Relaxed structures from a DFT study of Zn on Hf's site in HfZrO4 (Pc)

They can include metastable forms and reference structures, such as a clean host or a free molecule. Learned potentials proposed many of the starting structures, and made any amorphous part.

A periodic cell (Hf23O96ZnZr24), relaxed in HSE06:
144
Lattice="-5.2703 -10.0914 5.0721 -5.2277 5.0457 -10.1443 5.2845 -5.0457 -10.1443" pbc="T T T"
Zr -0.105 -1.17 -17.746
O -1.372 -4.869 -16.475
O -1.367 0.179 -16.478
O -0.677 -2.201 -15.958
Hf -2.413 -6.239 -15.231
Hf 0.208 -3.878 -15.213
Hf -2.401 -1.192 -15.221
O -3.8 -5.243 -13.982
O -1.174 -4.874 -13.956
O -3.781 -0.176 -13.961
O -1.167 0.163 -13.946
O -4.45 -2.857 -13.54
O -4.523 -7.907 -13.405
O -1.892 -7.22 -13.405
O 0.734 -2.877 -13.409
O -1.872 -2.204 -13.44
Zr -2.762 -8.894 -12.662
Zr -0.125 -6.235 -12.679
Zr -2.771 -3.928 -12.741
Zr 2.497 -3.869 -12.668
Zr -0.137 -1.196 -12.676
Zr -2.744 1.211 -12.671
Zr -5.374 -6.197 -12.628
O -4.013 -10.277 -11.397
O -1.394 -9.901 -11.396
O -3.941 -5.232 -11.427
O 1.244 -5.243 -11.399
O 3.871 -4.884 -11.402
O -1.382 -4.821 -11.408
O -3.998 -0.102 -11.423
O -1.357 0.221 -11.398
O -3.486 -2.617 -11.045
O -4.928 -2.47 -10.963
O -0.697 -7.207 -10.875
O 1.896 -2.847 -10.882
O -0.8 -2.212 -10.878
O -3.317 -7.912 -10.844
O -5.943 -7.249 -10.848
O -3.318 2.214 -10.85
Hf -2.429 -11.26 -10.14
Hf -5.056 -8.918 -10.124
Hf 0.156 -8.878 -10.133
Hf -2.457 -6.188 -10.149
Hf 2.821 -6.222 -10.139
Hf 0.183 -3.873 -10.144
Hf -2.388 -1.059 -10.106
Hf -5.057 1.17 -10.124
Zn -5.106 -4.129 -9.943
O -3.806 -10.289 -8.872
O -1.189 -9.92 -8.874
O 1.444 -5.217 -8.886
O -1.193 -4.861 -8.879
O 4.083 -4.878 -8.887
O -3.817 -0.171 -8.866
O -6.465 0.189 -8.882
O -1.176 0.214 -8.87
O -3.792 -5.297 -8.808
O -6.502 -4.908 -8.847
O -7.128 -2.189 -8.388
O -1.908 -2.163 -8.364
O -1.904 -12.288 -8.349
O -4.549 -7.943 -8.3
O 0.72 -7.896 -8.341
O -7.153 -7.234 -8.329
O -1.897 -7.245 -8.349
O 3.355 -7.211 -8.343
O 0.71 -2.863 -8.347
O -4.54 2.183 -8.341
O -4.51 -2.888 -8.153
Zr -0.164 -11.288 -7.595
Zr -2.773 -8.906 -7.605
Zr 2.5 -8.88 -7.59
Zr -5.388 -6.217 -7.594
Zr -0.155 -6.22 -7.605
Zr -8.004 -3.891 -7.626
Zr -2.794 -3.854 -7.591
Zr 2.491 -3.86 -7.609
Zr -5.384 -1.215 -7.595
Zr -0.14 -1.181 -7.597
Zr -2.772 1.202 -7.577
O -4.033 -10.285 -6.323
O 1.23 -10.288 -6.348
O -1.406 -9.924 -6.34
O -9.283 -5.231 -6.332
O -4.012 -5.248 -6.279
O 1.231 -5.232 -6.336
O -6.643 -4.851 -6.318
O -1.391 -4.865 -6.316
O -4.022 -0.186 -6.32
O -1.407 0.189 -6.328
O -0.727 -12.308 -5.822
O -3.309 -7.908 -5.769
O 1.929 -7.903 -5.833
O -5.953 -7.221 -5.768
O -0.708 -7.236 -5.804
O -8.591 -2.859 -5.816
O 1.913 -2.851 -5.819
O -5.953 -2.185 -5.76
O -0.706 -2.181 -5.803
O -3.337 2.192 -5.789
O -3.3 -2.878 -5.719
Hf 0.195 -13.957 -5.06
Hf -2.446 -11.275 -5.062
Hf -5.04 -8.892 -5.067
Hf 0.181 -8.931 -5.107
Hf -7.686 -6.208 -5.058
Hf -5.048 -3.869 -5.051
Hf 0.186 -3.86 -5.091
Hf -2.443 -1.176 -5.058
Hf -2.422 -6.218 -5.041
O -3.823 -10.281 -3.802
O -1.179 -9.918 -3.825
O -9.071 -5.218 -3.799
O -3.789 -5.232 -3.756
O -6.434 -4.859 -3.793
O -1.169 -4.845 -3.788
O -3.824 -0.184 -3.797
O -1.185 0.185 -3.806
O -1.915 -12.29 -3.289
O -4.526 -7.899 -3.257
O 0.72 -2.86 -3.287
O -7.18 -7.209 -3.239
O -1.828 -7.242 -3.223
O -4.529 -2.886 -3.219
O -1.923 -2.182 -3.25
Zr -0.033 -6.224 -2.618
Zr -2.752 -8.928 -2.541
Zr -5.405 -6.222 -2.527
Zr -2.754 -3.883 -2.492
Zr -0.154 -1.19 -2.536
O -4.072 -10.244 -1.258
O -1.495 -10.006 -1.322
O -4.075 -5.211 -1.224
O -1.396 -5.137 -1.235
O -0.757 -2.265 -0.769
O -3.218 -7.891 -0.718
O -5.951 -7.231 -0.719
O -3.329 -2.894 -0.69
Hf -2.462 -11.264 0.002
Hf -5.082 -8.918 0.005
Hf -2.602 -6.164 0.108
O -3.857 -10.276 1.267
O -3.883 -5.192 1.294
O -4.519 -7.877 1.762

A periodic cell (Hf23O96ZnZr24, charge -2), relaxed in HSE06:
144
Lattice="-5.2703 -10.0914 5.0721 -5.2277 5.0457 -10.1443 5.2845 -5.0457 -10.1443" pbc="T T T"
Zr -0.122 -1.232 -17.692
O -1.482 -4.99 -16.58
O -1.374 0.211 -16.465
O -0.714 -2.171 -15.954
Hf -2.407 -6.204 -15.218
Hf -2.39 -1.199 -15.216
Zn 0.212 -3.708 -15.061
O -3.813 -5.235 -13.953
O -1.198 -4.847 -13.982
O -3.802 -0.179 -13.957
O -1.169 0.189 -13.947
O -4.524 -7.909 -13.402
O -1.887 -7.219 -13.404
O -4.519 -2.873 -13.412
O -1.911 -2.149 -13.378
O 0.748 -2.859 -13.23
Zr -2.747 -8.901 -12.672
Zr -5.372 -6.222 -12.669
Zr -0.117 -6.172 -12.733
Zr -2.73 -3.876 -12.71
Zr 2.481 -3.876 -12.679
Zr -0.128 -1.187 -12.657
Zr -2.753 1.173 -12.688
O -4.017 -10.251 -11.403
O -1.389 -9.911 -11.402
O -3.994 -5.222 -11.406
O 1.246 -5.242 -11.383
O 3.878 -4.863 -11.397
O -1.365 -4.846 -11.417
O -4.006 -0.188 -11.42
O -1.389 0.196 -11.393
O -3.322 -7.892 -10.858
O -5.937 -7.222 -10.853
O -0.691 -7.228 -10.869
O -3.306 -2.858 -10.854
O -5.94 -2.191 -10.885
O -3.319 2.193 -10.89
O 1.967 -2.885 -10.793
O -0.683 -2.166 -10.816
Hf -2.412 -6.214 -10.151
Hf -5.052 1.17 -10.158
Hf -2.442 -11.287 -10.145
Hf -5.06 -8.917 -10.14
Hf 0.193 -8.906 -10.146
Hf 2.832 -6.222 -10.137
Hf -5.039 -3.853 -10.13
Hf 0.21 -3.865 -10.142
Hf -2.431 -1.169 -10.129
O -3.811 -10.274 -8.875
O -1.179 -9.901 -8.869
O -3.8 -5.226 -8.875
O 1.449 -5.229 -8.869
O -6.423 -4.875 -8.876
O -1.176 -4.863 -8.883
O 4.082 -4.878 -8.862
O -3.818 -0.162 -8.9
O -6.43 0.185 -8.91
O -1.175 0.17 -8.868
O -7.157 -2.205 -8.375
O -4.532 2.194 -8.381
O -1.908 -12.272 -8.339
O -4.541 -7.92 -8.326
O 0.701 -7.914 -8.341
O -7.164 -7.224 -8.336
O -1.919 -7.218 -8.335
O 3.335 -7.23 -8.341
O -4.537 -2.865 -8.321
O 0.713 -2.876 -8.312
O -1.917 -2.171 -8.317
Zr -0.149 -11.278 -7.605
Zr -2.769 -8.912 -7.604
Zr 2.491 -8.926 -7.597
Zr -5.396 -6.231 -7.6
Zr -0.137 -6.227 -7.609
Zr -8.015 -3.851 -7.594
Zr -2.777 -3.853 -7.593
Zr 2.492 -3.868 -7.602
Zr -0.144 -1.18 -7.592
Zr -5.386 -1.135 -7.556
Zr -2.817 1.179 -7.547
O -3.939 -0.278 -6.371
O -4.024 -10.279 -6.319
O 1.177 -10.266 -6.329
O -1.417 -9.911 -6.326
O -9.287 -5.237 -6.327
O -4.027 -5.241 -6.33
O 1.231 -5.23 -6.336
O -6.658 -4.877 -6.327
O -1.394 -4.866 -6.341
O -1.36 0.21 -6.322
O -0.705 -12.282 -5.782
O -3.337 -7.905 -5.789
O 1.905 -7.911 -5.788
O -5.957 -7.239 -5.787
O -0.715 -7.236 -5.802
O -8.596 -2.857 -5.8
O -3.312 -2.899 -5.753
O 1.927 -2.854 -5.786
O -5.961 -2.22 -5.785
O -0.709 -2.183 -5.793
O -3.327 2.224 -5.83
Hf 0.188 -13.975 -5.06
Hf -2.441 -11.276 -5.057
Hf -5.078 -8.923 -5.058
Hf 0.172 -8.917 -5.072
Hf -7.703 -6.232 -5.054
Hf -2.445 -6.218 -5.075
Hf -5.067 -3.873 -5.057
Hf 0.185 -3.865 -5.077
Hf -2.476 -1.142 -5.078
O -3.818 -10.274 -3.796
O -1.197 -9.912 -3.798
O -9.057 -5.208 -3.804
O -3.818 -5.24 -3.799
O -6.442 -4.87 -3.798
O -1.194 -4.87 -3.82
O -3.795 -0.223 -3.752
O -1.189 0.177 -3.805
O -4.546 -7.921 -3.257
O -7.169 -7.232 -3.262
O -1.918 -7.229 -3.277
O -4.559 -2.877 -3.25
O 0.708 -2.867 -3.273
O -1.915 -2.187 -3.254
O -1.92 -12.261 -3.238
Zr -2.777 -8.909 -2.527
Zr -5.414 -6.236 -2.523
Zr -0.148 -6.228 -2.547
Zr -2.788 -3.853 -2.533
Zr -0.16 -1.184 -2.533
O -4.022 -10.28 -1.255
O -1.4 -9.9 -1.255
O -4.041 -5.227 -1.257
O -1.406 -4.868 -1.282
O -3.344 -7.901 -0.73
O -5.956 -7.221 -0.703
O -3.341 -2.867 -0.709
O -0.725 -2.193 -0.732
Hf -2.448 -11.262 0.006
Hf -5.08 -8.918 0.005
Hf -2.445 -6.218 0.004
O -3.825 -10.265 1.27
O -3.835 -5.236 1.269
O -4.567 -7.917 1.814

A periodic cell (Hf23O96ZnZr24), relaxed in DD-r2SCAN (20.5% exact exchange):
144
Lattice="-5.2573 -10.0683 5.0593 -5.2122 5.0342 -10.1186 5.2723 -5.0342 -10.1186" pbc="T T T"
Zr -0.097 -1.167 -17.699
O -1.354 -4.855 -16.432
O -1.349 0.183 -16.434
O -0.666 -2.192 -15.902
Hf -2.402 -6.221 -15.19
Hf 0.213 -3.872 -15.174
Hf -2.391 -1.185 -15.182
O -3.791 -5.237 -13.946
O -1.173 -4.854 -13.921
O -3.771 -0.18 -13.928
O -1.165 0.171 -13.912
O -4.443 -2.86 -13.493
O -4.513 -7.899 -13.36
O -1.891 -7.192 -13.358
O 0.729 -2.881 -13.364
O -1.873 -2.186 -13.392
Zr -2.76 -3.916 -12.703
Zr -2.748 -8.876 -12.63
Zr -5.353 -6.181 -12.596
Zr -0.119 -6.219 -12.646
Zr 2.496 -3.861 -12.635
Zr -0.13 -1.191 -12.643
Zr -2.729 1.206 -12.639
O -3.989 -10.257 -11.366
O -1.377 -9.874 -11.365
O -3.923 -5.22 -11.393
O 1.253 -5.234 -11.369
O 3.874 -4.868 -11.37
O -1.368 -4.808 -11.377
O -3.973 -0.107 -11.392
O -1.341 0.222 -11.367
O -3.483 -2.618 -10.992
O -4.93 -2.457 -10.919
O -3.3 -7.897 -10.804
O -5.919 -7.228 -10.806
O -0.686 -7.187 -10.832
O 1.897 -2.843 -10.841
O -0.796 -2.207 -10.839
O -3.302 2.203 -10.807
Hf -2.418 -11.232 -10.113
Hf -5.038 -8.899 -10.098
Hf 0.161 -8.86 -10.106
Hf -2.446 -6.173 -10.121
Hf 2.818 -6.206 -10.112
Hf 0.186 -3.867 -10.116
Hf -2.38 -1.055 -10.081
Hf -5.039 1.163 -10.099
Zn -5.09 -4.125 -9.925
O -3.8 -10.272 -8.85
O -1.189 -9.89 -8.853
O 1.437 -5.212 -8.865
O 4.069 -4.859 -8.865
O -1.193 -4.843 -8.858
O -6.45 0.197 -8.86
O -3.786 -5.289 -8.792
O -6.484 -4.889 -8.827
O -3.811 -0.179 -8.846
O -1.178 0.222 -8.848
O -7.112 -2.174 -8.355
O -1.903 -12.249 -8.317
O -4.541 -7.934 -8.268
O 0.714 -7.89 -8.306
O -7.138 -7.205 -8.295
O -1.895 -7.217 -8.315
O 3.342 -7.183 -8.31
O 0.705 -2.867 -8.315
O -1.907 -2.147 -8.331
O -4.532 2.166 -8.309
O -4.506 -2.897 -8.123
Zr -0.158 -11.26 -7.575
Zr -2.761 -8.887 -7.584
Zr 2.498 -8.861 -7.57
Zr -5.368 -6.199 -7.575
Zr -0.148 -6.204 -7.584
Zr -7.977 -3.883 -7.606
Zr 2.49 -3.852 -7.588
Zr -2.781 -3.848 -7.572
Zr -5.362 -1.213 -7.575
Zr -0.134 -1.177 -7.576
Zr -2.76 1.198 -7.557
O -4.012 -10.265 -6.305
O 1.239 -10.268 -6.33
O -1.391 -9.897 -6.322
O -9.245 -5.223 -6.314
O -3.989 -5.24 -6.264
O 1.241 -5.224 -6.319
O -6.613 -4.836 -6.3
O -1.375 -4.849 -6.298
O -3.999 -0.19 -6.303
O -1.39 0.193 -6.31
O -0.718 -12.276 -5.794
O 1.932 -7.89 -5.803
O -0.698 -7.215 -5.775
O -8.561 -2.856 -5.786
O 1.915 -2.848 -5.791
O -0.696 -2.171 -5.773
O -3.321 2.183 -5.761
O -3.293 -7.894 -5.739
O -5.931 -7.2 -5.739
O -3.285 -2.874 -5.693
O -5.93 -2.175 -5.729
Hf -5.024 -8.874 -5.052
Hf 0.184 -8.912 -5.092
Hf 0.19 -3.853 -5.076
Hf 0.197 -13.927 -5.046
Hf -2.436 -11.246 -5.048
Hf -7.663 -6.192 -5.044
Hf -2.412 -6.201 -5.028
Hf -5.031 -3.862 -5.038
Hf -2.433 -1.171 -5.044
O -3.817 -10.264 -3.793
O -1.18 -9.887 -3.816
O -9.051 -5.214 -3.791
O -6.422 -4.84 -3.784
O -1.17 -4.828 -3.779
O -3.818 -0.19 -3.789
O -1.186 0.193 -3.798
O -3.783 -5.226 -3.75
O -1.914 -12.25 -3.269
O 0.714 -2.864 -3.266
O -4.52 -7.892 -3.236
O -7.166 -7.181 -3.219
O -1.83 -7.215 -3.205
O -4.521 -2.889 -3.199
O -1.922 -2.165 -3.231
Zr -0.031 -6.211 -2.607
Zr -2.74 -8.908 -2.532
Zr -5.387 -6.206 -2.52
Zr -2.742 -3.874 -2.485
Zr -0.148 -1.185 -2.528
O -4.049 -10.225 -1.252
O -1.476 -9.974 -1.311
O -4.052 -5.202 -1.221
O -1.38 -5.116 -1.227
O -0.749 -2.255 -0.754
O -3.205 -7.876 -0.701
O -5.928 -7.21 -0.703
O -3.314 -2.89 -0.673
Hf -2.452 -11.234 0.003
Hf -5.065 -8.899 0.005
Hf -2.588 -6.148 0.106
O -3.851 -10.259 1.262
O -3.874 -5.189 1.288
O -4.513 -7.871 1.771

A periodic cell (Hf23O96ZnZr24, charge -2), relaxed in DD-r2SCAN (20.5% exact exchange):
144
Lattice="-5.2573 -10.0683 5.0593 -5.2122 5.0342 -10.1186 5.2723 -5.0342 -10.1186" pbc="T T T"
Zr -0.115 -1.226 -17.647
O -1.462 -4.968 -16.531
O -1.358 0.215 -16.424
O -0.704 -2.163 -15.9
Hf -2.397 -6.185 -15.18
Hf -2.38 -1.193 -15.179
Zn 0.213 -3.707 -15.025
O -3.807 -5.229 -13.921
O -1.198 -4.827 -13.95
O -3.797 -0.185 -13.925
O -1.171 0.197 -13.916
O -4.517 -7.902 -13.356
O -1.888 -7.19 -13.359
O -4.513 -2.878 -13.367
O -1.911 -2.132 -13.334
O 0.737 -2.866 -13.187
Zr -0.114 -6.155 -12.702
Zr -2.719 -3.867 -12.678
Zr 2.478 -3.868 -12.651
Zr -2.743 1.17 -12.657
Zr -2.736 -8.881 -12.64
Zr -5.354 -6.205 -12.638
Zr -0.124 -1.183 -12.627
O -3.995 -10.231 -11.373
O -1.375 -9.884 -11.372
O -3.974 -5.213 -11.377
O 1.254 -5.233 -11.356
O -1.351 -4.831 -11.387
O 3.879 -4.846 -11.369
O -3.985 -0.191 -11.391
O -1.374 0.2 -11.364
O -3.307 -7.877 -10.817
O -5.916 -7.2 -10.812
O -0.684 -7.206 -10.828
O -3.292 -2.854 -10.813
O 1.967 -2.882 -10.753
O -5.92 -2.18 -10.844
O -0.675 -2.155 -10.775
O -3.305 2.185 -10.85
Hf -2.436 -11.26 -10.119
Hf -5.044 -8.898 -10.114
Hf 0.194 -8.888 -10.119
Hf -2.404 -6.196 -10.126
Hf 2.827 -6.204 -10.112
Hf 0.21 -3.858 -10.118
Hf -5.025 -3.846 -10.104
Hf -2.423 -1.162 -10.103
Hf -5.037 1.167 -10.133
O -3.808 -10.258 -8.855
O -3.797 -5.221 -8.855
O 1.438 -5.223 -8.852
O -6.412 -4.855 -8.855
O -1.179 -4.843 -8.864
O -3.815 -0.169 -8.88
O -6.42 0.195 -8.889
O -1.183 -9.871 -8.849
O 4.065 -4.858 -8.843
O -1.181 0.18 -8.848
O -4.526 2.178 -8.351
O -1.91 -12.231 -8.305
O -4.535 -7.913 -8.294
O 0.693 -7.906 -8.308
O -7.151 -7.196 -8.304
O -1.92 -7.189 -8.303
O 3.32 -7.2 -8.309
O -4.531 -2.869 -8.289
O 0.704 -2.88 -8.281
O -7.144 -2.187 -8.343
O -1.919 -2.154 -8.286
Zr -0.145 -11.249 -7.586
Zr -2.759 -8.893 -7.585
Zr 2.489 -8.904 -7.577
Zr -5.38 -6.214 -7.581
Zr -0.134 -6.211 -7.591
Zr 2.488 -3.86 -7.585
Zr -7.991 -3.843 -7.575
Zr -2.766 -3.845 -7.574
Zr -0.142 -1.175 -7.574
Zr -5.37 -1.131 -7.538
Zr -2.808 1.175 -7.527
O -3.92 -0.281 -6.355
O -4.004 -10.259 -6.303
O 1.186 -10.246 -6.312
O -1.403 -9.884 -6.31
O -9.252 -5.227 -6.31
O -4.006 -5.232 -6.314
O 1.239 -5.222 -6.32
O -6.631 -4.862 -6.31
O -1.381 -4.851 -6.324
O -1.348 0.212 -6.306
O -0.698 -12.248 -5.753
O -3.324 -7.891 -5.761
O 1.904 -7.896 -5.759
O -5.937 -7.217 -5.758
O -0.709 -7.214 -5.774
O -8.569 -2.853 -5.772
O 1.927 -2.852 -5.758
O -5.942 -2.21 -5.758
O -0.702 -2.174 -5.766
O -3.317 2.21 -5.797
O -3.298 -2.896 -5.725
Hf 0.173 -8.898 -5.059
Hf -2.438 -6.201 -5.062
Hf 0.185 -3.859 -5.065
Hf -2.468 -1.138 -5.064
Hf 0.188 -13.943 -5.047
Hf -2.434 -11.247 -5.045
Hf -5.064 -8.904 -5.045
Hf -7.682 -6.215 -5.041
Hf -5.053 -3.866 -5.044
O -3.816 -10.257 -3.789
O -1.202 -9.881 -3.791
O -9.042 -5.205 -3.795
O -3.816 -5.235 -3.791
O -6.433 -4.85 -3.791
O -1.198 -4.849 -3.813
O -3.794 -0.223 -3.753
O -1.192 0.185 -3.799
O -1.92 -7.201 -3.257
O 0.699 -2.871 -3.254
O -1.922 -12.22 -3.219
O -4.542 -7.913 -3.238
O -7.158 -7.204 -3.241
O -4.554 -2.879 -3.232
O -1.917 -2.169 -3.233
Zr -2.768 -8.889 -2.521
Zr -5.399 -6.219 -2.517
Zr -0.146 -6.211 -2.541
Zr -2.78 -3.845 -2.528
Zr -0.157 -1.178 -2.527
O -4.003 -10.26 -1.251
O -1.388 -9.873 -1.251
O -4.022 -5.218 -1.253
O -1.394 -4.852 -1.277
O -3.332 -7.886 -0.715
O -5.938 -7.201 -0.688
O -3.328 -2.864 -0.694
O -0.719 -2.182 -0.717
Hf -2.442 -11.233 0.006
Hf -5.066 -8.899 0.005
Hf -2.44 -6.2 0.004
O -3.823 -10.249 1.265
O -3.833 -5.23 1.264
O -4.563 -7.91 1.82

A periodic cell (Hf23O96ZnZr24), relaxed in r2SCAN:
144
Lattice="-5.2808 -10.1022 5.078 -5.2348 5.0511 -10.1561 5.2962 -5.0511 -10.1561" pbc="T T T"
Zr -0.095 -1.17 -17.768
O -1.363 -4.871 -16.49
O -1.357 0.185 -16.493
O -0.668 -2.202 -15.96
Hf -2.41 -6.243 -15.249
Hf 0.216 -3.885 -15.232
Hf -2.398 -1.19 -15.241
O -3.804 -5.259 -13.998
O -1.172 -4.869 -13.974
O -3.782 -0.185 -13.98
O -1.166 0.174 -13.964
O -4.468 -2.876 -13.541
O -4.538 -7.929 -13.41
O -1.902 -7.214 -13.408
O 0.729 -2.893 -13.414
O -1.884 -2.191 -13.444
Zr -2.77 -3.931 -12.755
Zr -2.758 -8.906 -12.68
Zr -0.117 -6.241 -12.697
Zr 2.509 -3.874 -12.684
Zr -0.13 -1.195 -12.693
Zr -2.74 1.21 -12.689
Zr -5.375 -6.202 -12.645
O -4.009 -10.292 -11.405
O -1.386 -9.907 -11.404
O 1.255 -5.253 -11.408
O -3.943 -5.239 -11.433
O 3.888 -4.884 -11.409
O -1.376 -4.824 -11.416
O -3.992 -0.106 -11.431
O -1.348 0.227 -11.407
O -3.483 -2.626 -11.032
O -0.689 -7.214 -10.871
O 1.904 -2.85 -10.879
O -4.957 -2.464 -10.949
O -0.802 -2.217 -10.876
O -3.314 -7.921 -10.842
O -5.946 -7.254 -10.844
O -3.316 2.214 -10.845
Hf -2.427 -11.269 -10.153
Hf -2.455 -6.192 -10.162
Hf 2.831 -6.226 -10.152
Hf 0.188 -3.881 -10.157
Hf -5.059 -8.928 -10.138
Hf 0.163 -8.89 -10.146
Hf -2.387 -1.054 -10.119
Hf -5.06 1.168 -10.138
Zn -5.112 -4.141 -9.967
O -3.811 -10.309 -8.883
O -1.189 -9.921 -8.885
O 1.448 -5.232 -8.898
O -6.507 -4.903 -8.862
O -1.194 -4.857 -8.891
O 4.092 -4.873 -8.899
O -3.824 -0.182 -8.877
O -6.474 0.201 -8.893
O -1.177 0.226 -8.88
O -3.798 -5.307 -8.826
O -7.146 -2.179 -8.387
O -1.919 -2.151 -8.361
O -1.916 -12.288 -8.348
O -4.564 -7.962 -8.299
O 0.713 -7.919 -8.338
O -7.173 -7.226 -8.325
O -1.908 -7.239 -8.346
O 3.352 -7.204 -8.341
O 0.704 -2.88 -8.347
O -4.556 2.172 -8.34
O -4.53 -2.91 -8.145
Zr -0.158 -11.299 -7.605
Zr -2.772 -8.916 -7.614
Zr 2.511 -8.89 -7.601
Zr -5.39 -6.22 -7.605
Zr -0.148 -6.225 -7.615
Zr -8.011 -3.896 -7.637
Zr -2.792 -3.859 -7.603
Zr 2.502 -3.865 -7.62
Zr -5.386 -1.214 -7.605
Zr -0.133 -1.181 -7.607
Zr -2.771 1.202 -7.587
O 1.241 -10.303 -6.351
O -4.033 -10.301 -6.324
O -1.401 -9.93 -6.341
O -4.009 -5.259 -6.284
O -9.29 -5.241 -6.334
O 1.244 -5.243 -6.339
O -6.645 -4.851 -6.321
O -1.384 -4.865 -6.319
O -4.02 -0.191 -6.322
O -1.4 0.194 -6.33
O -0.722 -12.32 -5.813
O -3.308 -7.918 -5.758
O 1.941 -7.914 -5.822
O -5.956 -7.226 -5.757
O -0.701 -7.243 -5.795
O -8.599 -2.863 -5.805
O 1.924 -2.856 -5.81
O -0.699 -2.182 -5.793
O -3.335 2.194 -5.78
O -3.298 -2.882 -5.709
O -5.956 -2.185 -5.747
Hf 0.199 -13.974 -5.067
Hf -2.447 -11.284 -5.069
Hf -5.044 -8.902 -5.073
Hf 0.185 -8.942 -5.114
Hf -7.695 -6.212 -5.066
Hf -5.051 -3.875 -5.06
Hf 0.192 -3.867 -5.098
Hf -2.442 -1.175 -5.065
Hf -2.42 -6.221 -5.048
O -3.829 -10.301 -3.806
O -1.18 -9.92 -3.83
O -9.086 -5.233 -3.805
O -3.794 -5.247 -3.763
O -6.445 -4.853 -3.798
O -1.17 -4.841 -3.792
O -3.829 -0.193 -3.802
O -1.185 0.196 -3.812
O -1.927 -12.29 -3.282
O 0.714 -2.876 -3.28
O -4.543 -7.921 -3.248
O -7.202 -7.202 -3.231
O -1.84 -7.238 -3.219
O -4.544 -2.901 -3.212
O -1.934 -2.17 -3.242
Zr -0.029 -6.233 -2.617
Zr -2.75 -8.937 -2.544
Zr -5.409 -6.226 -2.532
Zr -2.751 -3.888 -2.495
Zr -0.148 -1.19 -2.541
O -4.07 -10.26 -1.253
O -1.487 -10.009 -1.314
O -4.074 -5.22 -1.222
O -1.388 -5.136 -1.23
O -0.753 -2.266 -0.755
O -3.219 -7.9 -0.702
O -5.955 -7.237 -0.703
O -3.329 -2.898 -0.674
Hf -2.463 -11.273 0
Hf -5.086 -8.929 0.003
Hf -2.598 -6.168 0.105
O -3.863 -10.297 1.267
O -3.888 -5.208 1.293
O -4.538 -7.901 1.778
